Relaxed point defects in CaMgTe2 (R-3m)

Each is one defect in a periodic cell, named by the atoms that it adds and removes. Nearby atoms may have rearranged, and its site needn't be the most stable one. Unless it was free, the lattice is the bulk crystal's, which may come from another functional.

Ca in place of one Te atom (Ca13Mg12Te23, charge -2), loosely relaxed in r2SCAN:
48
Lattice="-8.7096 2.5142 -7.1393 -2.1774 -8.7998 -7.1393 -10.8869 1.2571 7.1393" pbc="T T T"
Ca -11.15 -6.427 -10.354
Mg -10.851 -3.382 -10.292
Te -6.304 -6.231 -8.993
Te -13.2 -2.356 -8.998
Te -8.547 -2.34 -8.997
Ca -8.965 -5.172 -7.543
Ca -12.903 -4.956 -7.289
Ca -21.747 -5.013 -7.137
Ca -15.433 -1.365 -7.112
Ca -10.868 -1.238 -7.11
Ca -17.473 -5.014 -7.046
Te -6.591 -3.8 -5.267
Te -13.29 -0.129 -5.312
Te -8.67 -7.51 -5.237
Te -4.345 -7.518 -5.235
Te -15.206 -3.839 -5.215
Te -10.839 -3.753 -5.232
Te -8.687 0.006 -5.228
Te -19.637 -3.792 -5.081
Mg -15.135 -6.3 -3.554
Mg -10.857 -6.269 -3.616
Mg -6.492 -6.266 -3.611
Mg -13.055 -2.573 -3.561
Mg -17.398 -2.5 -3.572
Mg -8.674 -2.487 -3.606
Mg -4.411 -2.547 -3.598
Mg -11.503 0.891 -3.6
Mg -15.292 1.299 -3.564
Mg -6.187 1.099 -3.149
Te -8.764 -5.061 -1.941
Te -13.003 -5.01 -1.926
Te -6.463 -1.451 -1.86
Te -15.196 -1.223 -1.91
Te -2.157 -1.243 -1.913
Te -13.11 2.534 -1.859
Te -17.373 2.565 -1.926
Te -10.896 -1.305 -1.849
Ca -8.566 0.11 -0.154
Ca -4.327 0.009 0.03
Ca -10.904 -3.827 0.088
Ca -15.166 -3.716 0.074
Ca -17.339 0.046 0.077
Ca -13.027 0.028 0.066
Te -8.752 -2.446 1.922
Te -10.799 1.311 1.869
Te -13.04 -2.477 2.012
Te -15.199 1.262 2.017
Mg -10.845 -1.152 3.585

Ca in place of one Te atom (Ca13Mg12Te23, charge +3, atomic moments summing to 0.2 μB), loosely relaxed in r2SCAN:
48
Lattice="-8.7096 2.5142 -7.1393 -2.1774 -8.7998 -7.1393 -10.8869 1.2571 7.1393" pbc="T T T"
Mg -10.79 -3.09 -10.82
Ca -10.991 -6.271 -10.165
Te -12.995 -2.585 -9.06
Te -6.578 -6.276 -8.994
Te -8.713 -2.543 -8.98
Ca -17.431 -5.043 -7.134
Ca -10.892 -1.245 -7.099
Ca -13.079 -4.98 -6.968
Ca -8.698 -5.026 -6.978
Te -13.294 -0.137 -5.345
Te -8.683 -7.57 -5.164
Te -15.332 -3.798 -5.176
Te -10.887 -3.734 -5.16
Te -4.294 -7.588 -5.106
Te -6.498 -3.744 -5.149
Te -8.721 0.109 -5.057
Te -19.709 -3.818 -4.987
Mg -11.462 0.896 -3.752
Mg -5.964 0.988 -3.669
Mg -10.899 -6.294 -3.572
Mg -6.54 -6.254 -3.56
Mg -13.134 -2.578 -3.553
Mg -15.335 1.228 -3.561
Mg -15.185 -6.288 -3.544
Mg -17.385 -2.491 -3.476
Mg -8.687 -2.541 -3.54
Mg -4.33 -2.503 -3.524
Te -12.936 2.584 -1.961
Te -8.77 -5.067 -1.925
Te -13.069 -5.013 -1.902
Te -2.181 -1.262 -1.918
Te -15.213 -1.232 -1.916
Te -10.781 -1.206 -1.944
Te -6.543 -1.204 -1.909
Te -17.406 2.506 -1.892
Ca -12.94 0.085 -0.154
Ca -6.65 -3.851 -0.097
Ca -15.231 -3.75 0.013
Ca -10.908 -3.779 0.007
Ca -17.392 0.012 0.027
Ca -4.349 -0.013 0.035
Ca -8.675 -0.038 0.149
Te -13.054 -2.3 1.791
Te -15.067 1.178 1.81
Te -8.774 -2.576 1.959
Te -10.854 1.277 1.951
Mg -10.851 -1.195 3.589
Ca -10.892 1.262 7.089

Ca in place of one Te atom (Ca13Mg12Te23, charge +1, atomic moments summing to 0.4 μB), loosely relaxed in r2SCAN:
48
Lattice="-8.7096 2.5142 -7.1393 -2.1774 -8.7998 -7.1393 -10.8869 1.2571 7.1393" pbc="T T T"
Mg -10.779 -3.267 -10.553
Ca -10.976 -6.339 -10.237
Te -6.386 -6.244 -8.972
Te -13.116 -2.464 -9.031
Te -8.603 -2.403 -8.974
Ca -8.78 -5.068 -7.238
Ca -17.447 -5.023 -7.096
Ca -12.989 -5.006 -7.136
Ca -4.302 -5.017 -7.062
Ca -10.9 -1.245 -7.129
Ca -6.499 -1.212 -7.061
Te -13.283 -0.122 -5.337
Te -8.688 -7.538 -5.208
Te -15.258 -3.817 -5.206
Te -10.872 -3.756 -5.209
Te -6.554 -3.786 -5.221
Te -4.368 -7.639 -5.126
Te -19.624 -3.785 -5.103
Te -8.802 0.038 -5.128
Mg -11.478 0.923 -3.711
Mg -10.884 -6.282 -3.588
Mg -6.536 -6.251 -3.573
Mg -13.105 -2.577 -3.566
Mg -8.683 -2.531 -3.576
Mg -15.321 1.259 -3.563
Mg -15.161 -6.28 -3.541
Mg -17.391 -2.497 -3.539
Mg -4.38 -2.528 -3.538
Mg -6.038 1.102 -3.417
Te -8.767 -5.055 -1.935
Te -13.038 -5.009 -1.902
Te -6.517 -1.322 -1.893
Te -15.211 -1.233 -1.906
Te -10.841 -1.235 -1.937
Te -2.163 -1.246 -1.919
Te -17.395 2.539 -1.901
Te -13.027 2.549 -1.935
Ca -13.059 -7.536 -0.01
Ca -10.899 -3.793 0.041
Ca -6.673 -3.85 -0.041
Ca -12.996 0.041 -0.043
Ca -4.352 -0.013 0.01
Ca -8.653 0.052 0.007
Te -8.758 -2.506 1.935
Te -13.048 -2.418 1.918
Te -15.149 1.223 1.917
Te -10.851 1.278 1.929
Mg -10.843 -1.187 3.598

Ca in place of one Te atom (Ca13Mg12Te23, charge -1, atomic moments summing to 0.4 μB), loosely relaxed in r2SCAN:
48
Lattice="-8.7096 2.5142 -7.1393 -2.1774 -8.7998 -7.1393 -10.8869 1.2571 7.1393" pbc="T T T"
Ca -10.994 -6.35 -10.516
Mg -10.86 -3.339 -10.213
Te -6.266 -6.209 -8.995
Te -13.24 -2.344 -8.994
Te -8.505 -2.313 -8.997
Ca -8.91 -5.136 -7.558
Ca -12.898 -5.013 -7.416
Ca -10.874 -1.256 -7.126
Ca -17.497 -4.998 -7.047
Ca -15.373 -1.329 -7.024
Te -8.714 -7.514 -5.272
Te -10.866 -3.79 -5.27
Te -6.602 -3.81 -5.277
Te -4.398 -7.532 -5.205
Te -15.198 -3.844 -5.227
Te -13.158 -0.054 -5.236
Te -8.721 -0.046 -5.208
Te -19.602 -3.769 -5.111
Mg -15.13 -6.295 -3.568
Mg -10.85 -6.263 -3.601
Mg -6.552 -6.253 -3.611
Mg -13.064 -2.601 -3.593
Mg -4.422 -2.551 -3.615
Mg -17.366 -2.481 -3.564
Mg -8.693 -2.544 -3.609
Mg -15.322 1.304 -3.591
Mg -11.466 0.929 -3.303
Mg -6.139 1.067 -3.089
Te -13.02 -5.047 -1.923
Te -8.741 -5.043 -1.924
Te -6.475 -1.477 -1.852
Te -15.182 -1.219 -1.914
Te -2.154 -1.242 -1.927
Te -17.417 2.57 -1.921
Te -10.92 -1.43 -1.849
Te -13.234 2.578 -1.849
Ca -8.621 0.134 -0.265
Ca -4.344 0.012 0.017
Ca -0.01 -0.004 -0.011
Ca -10.903 -3.851 0.089
Ca -15.158 -3.726 0.095
Ca -13.031 0.02 0.064
Ca -17.337 0.052 0.094
Te -10.803 1.311 1.834
Te -8.752 -2.438 1.911
Te -13.037 -2.486 2.017
Te -15.2 1.265 2.013
Mg -10.841 -1.151 3.569

Mg in place of one Te atom (Ca12Mg13Te23, charge +2), relaxed in r2SCAN:
48
Lattice="-8.7096 2.5142 -7.1393 -2.1774 -8.7998 -7.1393 -10.8869 1.2571 7.1393" pbc="T T T"
Mg -10.874 -3.29 -10.774
Mg -10.89 -6.287 -10.023
Te -6.527 -6.294 -9.014
Te -13.048 -2.498 -9.039
Te -8.718 -2.502 -9.017
Ca -17.452 -5.027 -7.107
Ca -13.071 -5.003 -7.124
Ca -8.705 -5.024 -7.109
Ca -4.341 -5.02 -7.113
Ca -10.878 -1.229 -7.093
Ca -6.52 -1.244 -7.113
Te -13.194 -0.074 -5.271
Te -8.709 -7.547 -5.221
Te -15.281 -3.801 -5.201
Te -10.89 -3.769 -5.223
Te -6.53 -3.767 -5.18
Te -4.251 -7.588 -5.03
Te -19.688 -3.819 -5.017
Te -8.697 0.115 -5.034
Mg -15.181 -6.285 -3.565
Mg -10.891 -6.286 -3.582
Mg -6.547 -6.259 -3.551
Mg -13.111 -2.568 -3.564
Mg -8.696 -2.536 -3.551
Mg -11.292 1.027 -3.646
Mg -6.11 1.034 -3.635
Mg -15.314 1.247 -3.561
Mg -17.394 -2.499 -3.522
Mg -4.349 -2.508 -3.528
Te -13.064 -5.021 -1.908
Te -8.752 -5.049 -1.918
Te -15.24 -1.253 -1.919
Te -10.846 -1.27 -1.942
Te -6.513 -1.247 -1.898
Te -2.164 -1.246 -1.918
Te -17.418 2.517 -1.907
Te -13.062 2.562 -1.942
Ca -12.996 0.042 -0.112
Ca -13.063 -7.538 -0.015
Ca -10.903 -3.796 0.029
Ca -6.61 -3.815 -0.038
Ca -8.691 -0.017 0.018
Ca -4.327 -0.003 0.047
Te -8.754 -2.535 1.939
Te -13.06 -2.378 1.857
Te -15.12 1.196 1.859
Te -10.848 1.279 1.896
Mg -10.859 -1.203 3.574

Mg in place of one Te atom (Ca12Mg13Te23, charge +4), loosely relaxed in r2SCAN:
48
Lattice="-8.7096 2.5142 -7.1393 -2.1774 -8.7998 -7.1393 -10.8869 1.2571 7.1393" pbc="T T T"
Mg -10.946 -6.294 -11.255
Mg -10.808 -3.119 -10.683
Te -13.043 -2.572 -9.021
Te -6.544 -6.263 -8.932
Te -8.702 -2.527 -8.929
Ca -17.43 -5.071 -7.133
Ca -10.932 -1.246 -7.102
Ca -13.222 -4.911 -6.92
Ca -8.556 -4.939 -6.906
Te -13.256 -0.107 -5.293
Te -8.705 -7.549 -5.206
Te -10.887 -3.764 -5.206
Te -4.344 -7.554 -5.123
Te -15.389 -3.77 -5.126
Te -6.456 -3.722 -5.099
Te -8.728 0.039 -5.096
Te -19.655 -3.805 -4.979
Mg -15.18 -6.283 -3.553
Mg -10.887 -6.284 -3.58
Mg -13.124 -2.559 -3.565
Mg -11.439 0.912 -3.619
Mg -5.947 1.01 -3.551
Mg -15.309 1.231 -3.565
Mg -6.597 -6.24 -3.498
Mg -8.703 -2.598 -3.49
Mg -4.337 -2.499 -3.509
Mg -17.348 -2.47 -3.353
Te -8.78 -5.072 -1.895
Te -13.064 -4.989 -1.929
Te -2.206 -1.271 -1.939
Te -15.177 -1.215 -1.885
Te -10.791 -1.244 -1.919
Te -6.576 -1.206 -1.884
Te -17.389 2.499 -1.927
Te -12.982 2.585 -1.932
Ca -12.94 0.073 -0.091
Ca -10.93 -3.771 0.017
Ca -6.651 -3.837 -0.041
Ca -15.188 -3.71 0.021
Ca -17.347 0.024 0.028
Ca -4.372 -0.04 0.032
Ca -8.69 -0.199 0.219
Te -13.04 -2.344 1.86
Te -15.085 1.197 1.863
Te -10.822 1.297 1.911
Te -8.782 -2.64 2.018
Mg -10.855 -1.197 3.582
Ca -10.899 1.256 6.897

Mg in place of one Te atom (Ca12Mg13Te23, charge -2), relaxed in r2SCAN:
48
Lattice="-8.7096 2.5142 -7.1393 -2.1774 -8.7998 -7.1393 -10.8869 1.2571 7.1393" pbc="T T T"
Mg -10.881 -3.514 -10.348
Mg -10.894 -6.286 -9.785
Te -6.286 -6.23 -9.041
Te -13.187 -2.365 -9.017
Te -8.539 -2.327 -9.045
Ca -12.946 -5.11 -7.548
Ca -8.802 -5.079 -7.518
Ca -17.507 -4.972 -7.058
Ca -4.285 -5.028 -7.054
Ca -10.855 -1.25 -7.11
Ca -6.5 -1.194 -7.055
Ca -15.271 -1.272 -7.02
Ca -8.738 2.498 -7.035
Te -8.765 -7.513 -5.325
Te -15.18 -3.826 -5.261
Te -10.893 -3.833 -5.328
Te -6.6 -3.808 -5.283
Te -13.048 0.011 -5.155
Te -4.367 -7.544 -5.138
Te -19.618 -3.786 -5.105
Te -8.716 -0.01 -5.137
Mg -15.134 -6.302 -3.587
Mg -10.851 -6.262 -3.603
Mg -6.571 -6.282 -3.639
Mg -13.077 -2.592 -3.606
Mg -17.381 -2.492 -3.609
Mg -8.728 -2.546 -3.64
Mg -4.404 -2.54 -3.596
Mg -15.32 1.287 -3.606
Mg -11.124 1.124 -3.193
Mg -6.308 1.138 -3.206
Te -13.029 -5.093 -1.921
Te -8.712 -5.023 -1.936
Te -10.976 -1.513 -1.89
Te -6.463 -1.435 -1.875
Te -15.227 -1.242 -1.92
Te -2.161 -1.243 -1.923
Te -17.459 2.584 -1.92
Te -13.336 2.567 -1.892
Ca -8.72 0.15 -0.409
Ca -13.048 0.011 -0.002
Ca -4.335 0.027 0.031
Ca -10.887 -3.872 0.087
Te -10.833 1.29 1.807
Te -8.73 -2.432 1.882
Te -13.042 -2.495 1.998
Te -15.217 1.268 1.993
Mg -10.848 -1.149 3.555

Mg in place of one Te atom (Ca12Mg13Te23, charge -4), relaxed in r2SCAN:
48
Lattice="-8.7096 2.5142 -7.1393 -2.1774 -8.7998 -7.1393 -10.8869 1.2571 7.1393" pbc="T T T"
Ca -10.91 -6.296 -14.121
Mg -10.86 -3.755 -10.494
Mg -10.884 -6.257 -9.337
Te -6.347 -6.217 -9.096
Te -8.556 -2.39 -9.085
Te -13.18 -2.419 -9.043
Ca -12.904 -5.139 -7.379
Ca -8.861 -5.117 -7.377
Ca -10.879 -1.32 -7.178
Ca -17.438 -4.977 -7.14
Ca -15.258 -1.26 -7.052
Te -4.477 -7.506 -5.296
Te -6.588 -3.8 -5.284
Te -19.49 -3.71 -5.296
Te -8.734 -0.118 -5.3
Te -8.72 -7.551 -5.2
Te -15.16 -3.813 -5.25
Te -10.921 -3.779 -5.2
Te -13.024 0.024 -5.192
Mg -15.186 -6.301 -3.557
Mg -10.871 -6.276 -3.597
Mg -6.528 -6.303 -3.614
Mg -4.426 -2.552 -3.582
Mg -17.408 -2.507 -3.646
Mg -13.038 -2.543 -3.576
Mg -8.729 -2.498 -3.618
Mg -15.262 1.297 -3.584
Mg -10.902 1.25 -3.332
Mg -6.524 1.281 -3.331
Te -8.687 -5.004 -1.978
Te -13.035 -5.089 -1.896
Te -10.952 -1.405 -1.872
Te -6.502 -1.401 -1.909
Te -2.18 -1.26 -1.902
Te -15.205 -1.237 -1.944
Te -13.239 2.519 -1.871
Te -17.464 2.574 -1.897
Ca -8.715 0.221 -0.268
Ca -15.212 -3.762 0.021
Ca -10.857 -3.803 0.012
Ca -17.386 0.024 0.026
Ca -13.042 0.005 0.032
Ca -4.406 0.041 -0.043
Te -8.701 -2.417 1.893
Te -10.898 1.238 1.945
Te -13.068 -2.548 1.985
Te -15.263 1.275 1.984
Mg -10.872 -1.207 3.594

Mg in place of one Te atom (Ca12Mg13Te23, charge +3, atomic moments summing to 0.2 μB), relaxed in r2SCAN:
48
Lattice="-8.7096 2.5142 -7.1393 -2.1774 -8.7998 -7.1393 -10.8869 1.2571 7.1393" pbc="T T T"
Mg -10.91 -6.296 -10.737
Mg -10.852 -3.192 -10.701
Te -6.528 -6.281 -8.973
Te -13.054 -2.521 -9.025
Te -8.707 -2.51 -8.975
Ca -17.453 -5.045 -7.114
Ca -10.903 -1.233 -7.093
Ca -13.151 -4.954 -7.039
Ca -8.625 -4.978 -7.021
Te -13.222 -0.09 -5.274
Te -8.709 -7.542 -5.221
Te -15.328 -3.789 -5.164
Te -10.887 -3.771 -5.222
Te -4.279 -7.577 -5.064
Te -6.493 -3.746 -5.147
Te -8.702 0.085 -5.065
Te -19.683 -3.816 -5.014
Mg -15.174 -6.287 -3.556
Mg -10.888 -6.284 -3.58
Mg -13.114 -2.569 -3.562
Mg -11.389 0.968 -3.596
Mg -6.016 1.003 -3.561
Mg -15.317 1.247 -3.561
Mg -6.571 -6.247 -3.527
Mg -8.698 -2.564 -3.527
Mg -4.339 -2.503 -3.519
Mg -17.377 -2.488 -3.448
Te -8.765 -5.056 -1.91
Te -13.062 -5.013 -1.917
Te -10.828 -1.268 -1.933
Te -2.177 -1.254 -1.923
Te -15.214 -1.235 -1.908
Te -6.533 -1.244 -1.885
Te -17.411 2.515 -1.918
Te -13.047 2.574 -1.933
Ca -12.975 0.054 -0.096
Ca -10.919 -3.788 0.025
Ca -6.632 -3.828 -0.027
Ca -15.202 -3.738 0.024
Ca -17.374 0.023 0.024
Ca -4.343 -0.023 0.046
Ca -8.689 -0.111 0.1
Te -13.049 -2.361 1.864
Te -15.105 1.197 1.866
Te -10.83 1.289 1.892
Te -8.768 -2.579 1.975
Mg -10.856 -1.196 3.583
Ca -10.89 1.259 7.048

Mg in place of one Te atom (Ca12Mg13Te23, charge +1, atomic moments summing to 0.3 μB), relaxed in r2SCAN:
48
Lattice="-8.7096 2.5142 -7.1393 -2.1774 -8.7998 -7.1393 -10.8869 1.2571 7.1393" pbc="T T T"
Ca -10.886 -6.284 -14.263
Mg -10.932 -3.373 -10.651
Mg -10.751 -6.201 -9.855
Te -6.475 -6.284 -9.023
Te -8.68 -2.459 -9.024
Te -13.115 -2.435 -9.037
Ca -13.021 -4.986 -7.209
Ca -8.709 -5.025 -7.164
Ca -17.461 -5.026 -7.091
Ca -4.335 -5.038 -7.103
Ca -15.334 -1.308 -7.134
Ca -10.883 -1.238 -7.118
Ca -6.531 -1.23 -7.103
Te -13.178 -0.066 -5.258
Te -8.715 -7.539 -5.235
Te -15.255 -3.812 -5.211
Te -10.888 -3.776 -5.235
Te -6.545 -3.779 -5.207
Te -4.32 -7.598 -5.101
Te -8.742 0.052 -5.104
Te -19.687 -3.819 -5.021
Mg -11.214 1.07 -3.681
Mg -15.179 -6.285 -3.567
Mg -10.891 -6.285 -3.592
Mg -6.542 -6.269 -3.569
Mg -13.097 -2.555 -3.565
Mg -8.701 -2.53 -3.571
Mg -15.296 1.253 -3.564
Mg -17.407 -2.506 -3.539
Mg -4.357 -2.513 -3.544
Mg -6.216 1.023 -3.516
Te -8.757 -5.051 -1.919
Te -13.05 -5.021 -1.917
Te -15.238 -1.251 -1.918
Te -10.862 -1.261 -1.938
Te -6.493 -1.336 -1.899
Te -2.151 -1.239 -1.93
Te -17.409 2.532 -1.917
Te -13.06 2.542 -1.936
Ca -13.022 0.026 -0.062
Ca -8.654 0.019 -0.069
Ca -10.909 -3.805 0.045
Ca -4.337 -0.005 0.023
Te -8.755 -2.504 1.928
Te -13.065 -2.43 1.9
Te -15.169 1.217 1.901
Te -10.842 1.285 1.862
Mg -10.858 -1.199 3.572

Mg in place of one Te atom (Ca12Mg13Te23, charge -1, atomic moments summing to 0.3 μB), relaxed in r2SCAN:
48
Lattice="-8.7096 2.5142 -7.1393 -2.1774 -8.7998 -7.1393 -10.8869 1.2571 7.1393" pbc="T T T"
Mg -10.917 -3.484 -10.389
Mg -10.85 -6.26 -9.773
Te -6.335 -6.25 -9.04
Te -13.188 -2.357 -9.028
Te -8.576 -2.355 -9.041
Ca -8.799 -5.075 -7.431
Ca -12.957 -5.01 -7.414
Ca -17.489 -4.998 -7.068
Ca -4.308 -5.039 -7.065
Ca -10.869 -1.25 -7.13
Ca -6.517 -1.206 -7.066
Ca -8.724 2.507 -7.062
Ca -15.311 -1.293 -7.048
Te -8.737 -7.519 -5.287
Te -10.88 -3.809 -5.285
Te -6.598 -3.807 -5.274
Te -15.2 -3.827 -5.244
Te -13.102 -0.021 -5.205
Te -4.372 -7.578 -5.143
Te -19.649 -3.798 -5.066
Te -8.747 0 -5.145
Mg -15.145 -6.294 -3.582
Mg -10.867 -6.272 -3.599
Mg -6.553 -6.275 -3.618
Mg -13.074 -2.574 -3.581
Mg -17.397 -2.5 -3.584
Mg -8.714 -2.535 -3.617
Mg -4.39 -2.531 -3.605
Mg -15.302 1.281 -3.58
Mg -11.146 1.108 -3.464
Mg -6.303 1.091 -3.261
Te -13.032 -5.06 -1.918
Te -8.732 -5.037 -1.928
Te -10.929 -1.386 -1.902
Te -6.462 -1.433 -1.889
Te -15.228 -1.244 -1.919
Te -2.143 -1.236 -1.938
Te -13.199 2.546 -1.905
Te -17.428 2.568 -1.918
Ca -8.645 0.086 -0.271
Ca -13.053 0.007 0.001
Ca -4.339 0.013 0.01
Ca -10.901 -3.845 0.072
Te -10.828 1.296 1.807
Te -8.739 -2.448 1.896
Te -13.054 -2.497 1.98
Te -15.22 1.259 1.975
Mg -10.845 -1.163 3.557

Mg in place of one Te atom (Ca12Mg13Te23, charge -3, atomic moments summing to 0.3 μB), relaxed in r2SCAN:
48
Lattice="-8.7096 2.5142 -7.1393 -2.1774 -8.7998 -7.1393 -10.8869 1.2571 7.1393" pbc="T T T"
Mg -10.871 -3.622 -10.403
Mg -10.905 -6.288 -9.559
Te -6.318 -6.222 -9.063
Te -8.546 -2.354 -9.06
Te -13.183 -2.394 -9.024
Ca -12.888 -5.143 -7.465
Ca -8.884 -5.127 -7.476
Ca -17.474 -4.971 -7.093
Ca -4.307 -5.023 -7.082
Ca -10.861 -1.283 -7.142
Ca -6.502 -1.216 -7.08
Ca -15.264 -1.267 -7.04
Ca -8.731 2.503 -7.041
Te -8.73 -7.529 -5.254
Te -15.17 -3.817 -5.257
Te -10.886 -3.796 -5.256
Te -6.598 -3.807 -5.285
Te -4.401 -7.529 -5.227
Te -19.566 -3.754 -5.207
Te -8.723 -0.051 -5.23
Te -13.037 0.016 -5.169
Mg -15.164 -6.298 -3.57
Mg -10.857 -6.266 -3.607
Mg -6.534 -6.293 -3.629
Mg -13.055 -2.572 -3.593
Mg -17.4 -2.5 -3.629
Mg -8.718 -2.511 -3.628
Mg -4.422 -2.549 -3.583
Mg -15.29 1.294 -3.592
Mg -11.041 1.172 -3.264
Mg -6.403 1.2 -3.26
Te -8.693 -5.015 -1.954
Te -13.034 -5.084 -1.917
Te -10.968 -1.462 -1.878
Te -6.487 -1.414 -1.884
Te -2.176 -1.254 -1.917
Te -15.222 -1.242 -1.928
Te -13.285 2.546 -1.876
Te -17.454 2.575 -1.917
Ca -8.721 0.22 -0.332
Ca -10.87 -3.844 0.05
Ca -13.051 0.009 0.014
Ca -4.364 0.041 -0.002
Te -8.714 -2.424 1.883
Te -10.878 1.264 1.89
Te -13.054 -2.515 1.993
Te -15.24 1.27 1.989
Mg -10.859 -1.178 3.571

Te in place of one Ca atom (Ca24Mg25Te51, charge +2), relaxed in r2SCAN:
100
Lattice="-10.8869 -6.2856 7.1393 0 12.5712 7.1393 -10.8869 6.2856 -7.1393" pbc="T T T"
Mg -13.087 5.016 -3.568
Mg -8.69 5.016 -3.561
Mg -10.887 8.822 -3.562
Te -13.041 2.512 -1.969
Te -8.736 2.51 -1.967
Te -15.235 6.314 -1.967
Te -10.89 6.285 -1.971
Te -6.539 6.314 -1.966
Te -13.087 10.035 -1.969
Te -8.69 10.037 -1.968
Te -17.408 2.521 -1.921
Te -4.361 2.52 -1.922
Te -10.888 13.824 -1.923
Ca -17.38 0.002 0.004
Ca -13.069 0.001 -0.001
Ca -8.704 0 0.001
Te -0.002 -0.001 -0.001
Ca -19.576 3.802 0.005
Ca -15.223 3.782 -0.016
Ca -10.89 3.804 -0.021
Ca -6.546 3.778 -0.018
Ca -2.195 3.802 0
Ca -13.04 7.526 -0.019
Ca -8.74 7.526 -0.023
Ca -4.349 7.534 0.001
Ca -10.889 11.298 -0.023
Ca -6.538 11.324 0
Ca -8.693 15.056 0.001
Te -19.695 1.195 1.848
Te -2.081 1.196 1.839
Te -10.891 16.453 1.841
Te -15.247 1.274 1.936
Te -10.886 1.302 1.889
Te -6.523 1.271 1.931
Te -17.405 5.017 1.936
Te -13.062 5.03 1.924
Te -8.71 5.026 1.922
Te -4.367 5.014 1.932
Te -15.203 8.778 1.891
Te -10.889 8.801 1.921
Te -6.576 8.774 1.883
Te -13.046 12.569 1.927
Te -8.732 12.566 1.931
Mg -10.885 -1.099 3.479
Mg -17.282 9.982 3.48
Mg -4.499 9.974 3.467
Mg -15.24 -1.254 3.571
Mg -6.531 -1.258 3.572
Mg -13.051 2.538 3.573
Mg -8.718 2.531 3.571
Mg -19.593 6.287 3.571
Mg -15.215 6.288 3.573
Mg -10.887 6.286 3.57
Mg -6.559 6.285 3.567
Mg -2.181 6.286 3.57
Mg -13.055 10.041 3.569
Mg -8.724 10.035 3.567
Mg -15.243 13.83 3.569
Mg -6.534 13.826 3.569
Mg -17.277 2.597 3.671
Mg -4.493 2.592 3.662
Mg -10.889 13.676 3.659
Te -13.042 0.005 5.209
Te -8.728 0.003 5.214
Te -10.885 3.771 5.219
Te -13.064 7.546 5.219
Te -8.712 7.543 5.216
Te -17.407 7.559 5.209
Te -4.369 7.557 5.205
Te -15.249 11.3 5.21
Te -10.887 11.271 5.25
Te -6.527 11.298 5.204
Te -10.883 -3.886 5.301
Te -15.198 3.798 5.257
Te -6.571 3.795 5.25
Te -19.691 11.376 5.298
Te -2.078 11.376 5.292
Ca -6.537 1.25 7.14
Ca -4.35 5.037 7.139
Ca -2.198 8.771 7.135
Ca -4.393 12.57 7.135
Ca -10.885 1.274 7.163
Ca -13.035 5.046 7.162
Ca -8.734 5.047 7.159
Ca -15.227 8.795 7.159
Ca -10.884 8.769 7.161
Ca -6.551 8.79 7.156
Te -10.886 -1.252 9.062
Te -13.085 2.535 9.108
Te -8.688 2.537 9.109
Te -15.235 6.258 9.106
Te -10.884 6.287 9.11
Te -6.539 6.259 9.107
Te -17.412 10.052 9.061
Te -13.036 10.062 9.109
Te -8.734 10.061 9.11
Te -4.366 10.051 9.061
Mg -10.886 3.75 10.702
Mg -13.084 7.555 10.701
Mg -8.686 7.556 10.707

One Te vacancy (Ca25Mg25Te49, charge +2), relaxed in r2SCAN:
99
Lattice="-10.8869 -6.2856 7.1393 0 12.5712 7.1393 -10.8869 6.2856 -7.1393" pbc="T T T"
Ca -10.884 6.284 -7.124
Mg -13.305 4.888 -3.758
Mg -8.462 4.886 -3.758
Mg -10.884 9.082 -3.761
Te -17.41 2.517 -1.921
Te -4.356 2.519 -1.918
Te -13.026 2.578 -1.918
Te -8.737 2.58 -1.915
Te -15.167 6.284 -1.919
Te -6.601 6.278 -1.913
Te -13.019 9.998 -1.915
Te -8.749 9.999 -1.912
Te -10.883 13.823 -1.918
Ca -17.422 0.014 0.01
Ca -4.348 0.014 0.011
Ca -19.583 3.758 0.01
Ca -15.245 3.767 0.016
Ca -6.521 3.765 0.02
Ca -2.183 3.76 0.011
Ca -10.885 11.324 0.02
Ca -13.047 15.08 0.012
Ca -8.721 15.083 0.011
Ca -10.882 3.565 0.149
Ca -13.24 7.646 0.15
Ca -8.528 7.645 0.151
Te -6.519 1.249 1.945
Te -15.25 1.25 1.944
Te -17.425 5.021 1.945
Te -13.033 5.041 1.877
Te -8.731 5.043 1.878
Te -4.341 5.025 1.944
Te -10.883 8.77 1.877
Te -13.064 12.581 1.945
Te -8.703 12.582 1.943
Te -19.642 1.227 2.037
Te -10.884 1.173 1.986
Te -2.125 1.228 2.035
Te -15.312 8.842 1.986
Te -6.456 8.842 1.984
Te -10.884 16.398 2.037
Mg -15.204 -1.255 3.579
Mg -10.886 -1.318 3.605
Mg -6.564 -1.257 3.578
Mg -17.404 2.521 3.59
Mg -13.074 2.498 3.591
Mg -8.694 2.498 3.593
Mg -4.364 2.525 3.584
Mg -19.574 6.314 3.579
Mg -15.257 6.283 3.591
Mg -10.884 6.286 3.558
Mg -6.51 6.284 3.593
Mg -2.19 6.316 3.58
Mg -17.471 10.086 3.605
Mg -13.069 10.075 3.593
Mg -8.698 10.075 3.592
Mg -4.3 10.086 3.606
Mg -15.256 13.797 3.578
Mg -10.881 13.811 3.584
Mg -6.51 13.799 3.58
Te -10.884 -3.782 5.245
Te -13.07 -0.012 5.231
Te -8.698 -0.013 5.227
Te -15.235 3.774 5.208
Te -10.884 3.792 5.175
Te -6.53 3.774 5.208
Te -17.431 7.541 5.231
Te -13.043 7.533 5.177
Te -8.725 7.534 5.178
Te -4.338 7.54 5.229
Te -19.603 11.32 5.244
Te -15.247 11.327 5.227
Te -10.882 11.312 5.208
Te -6.524 11.328 5.229
Te -2.165 11.319 5.243
Ca -15.223 1.253 7.145
Ca -10.884 1.319 7.097
Ca -6.544 1.251 7.145
Ca -17.411 5.043 7.145
Ca -13.056 5.031 7.143
Ca -8.714 5.032 7.143
Ca -4.354 5.043 7.146
Ca -15.186 8.769 7.098
Ca -10.884 8.793 7.144
Ca -6.582 8.769 7.099
Ca -13.074 12.561 7.144
Ca -8.694 12.562 7.146
Te -10.883 -1.154 9.012
Te -17.327 10.005 9.013
Te -4.44 10.005 9.015
Te -13.057 2.522 9.07
Te -8.713 2.523 9.069
Te -15.229 6.285 9.071
Te -10.886 6.284 9.082
Te -6.54 6.284 9.071
Te -13.057 10.047 9.069
Te -8.713 10.048 9.071
Mg -10.884 3.771 10.708
Mg -13.061 7.543 10.708
Mg -8.709 7.542 10.707
